CsRb3Mn2Sb4 (Amm2)

This crystal was built from Cs2PtBi2 (Cmcm; itself a constructed crystal) by replacing 75% of the Cs by Rb in an ordered pattern, then replacing Bi by Sb, then replacing Pt by Mn.

r2SCAN: meta-GGA DFT (VASP), gave the structure
PBEsol: plane-wave DFT (VASP), relaxed for itself
MACE-MPA-0: machine-learned potential, relaxed for itself

Computing times, on virtual CPUs of a shared Intel Xeon server
Method | k-points | One run
r2SCAN (VASP) | 5×5×5 | not given
PBEsol (VASP) | 5×5×5 | not given
TASK (VASP) | 5×5×5 | not given
HSE06 (VASP) | 3×3×3 | not given
MACE-MPA-0 | n/a | under 1 s on 1 CPU
PBEsol+DMFT (w2dynamics) | 6×6×6 | 24 min on 8 CPUs
One run is the wall time to compute the 10-atom cell from scratch, at fixed geometry with those k-points, plus any analysis of its bands, orbitals and charges, which differs between methods. DMFT's k-points and times are for primitive cells, which can have fewer atoms, and one run covers its bands and all the iterations of its loop.

r2SCAN tends to overstate a metal's moments. The formation energy's elemental references include antiferromagnetic fcc Mn. The spins were started parallel, and another order may lie lower.

data_CsRb3Mn2Sb4
_symmetry_space_group_name_H-M 'Amm2'
_symmetry_Int_Tables_number 38
_cell_length_a 6.201
_cell_length_b 7.543
_cell_length_c 16.409
_cell_angle_alpha 90
_cell_angle_beta 90
_cell_angle_gamma 90
loop_
_atom_site_label
_atom_site_fract_x
_atom_site_fract_y
_atom_site_fract_z
Rb1 0.5 0 0.2133
Rb2 0 0 0.7861
Cs1 0.5 0 0.5928
Rb3 0 0 0.4153
Mn1 0.2723 0 0.0041
Sb1 0.5 0.3073 0.3897
Sb2 0 0.1935 0.1024

At 0 K, MACE-MPA-0 finds no imaginary vibration in a supercell of 80 atoms.

Property | Method and value
Formation energy (eV/atom) | r2SCAN gives −0.435, PBEsol gives −0.182, MACE-MPA-0 gives −0.250
Spin moment per atom (μB) | r2SCAN gives 0.80, PBEsol gives 0.68
Volume per atom (Å³) | r2SCAN gives 38.38, PBEsol gives 35.65, MACE-MPA-0 gives 37.85
Bulk modulus (GPa) | MACE-MPA-0 gives 17

It has no band gap in r2SCAN, and the states at the Fermi level are mainly Sb p and Mn d. Dynamical mean-field theory (PBEsol+DMFT in w2dynamics; U = 6 eV and J = 0.76 eV on Mn d; a static U of 2 eV on Sb p) describes the paramagnet at 600 K. Such results depend on U and J, and some true Mott insulators stay metals. The paramagnet is a bad metal, in which d electrons of Mn scatter too strongly to form quasiparticles, so it has no mass enhancement. It has unscreened d moments of up to 3.8 μB.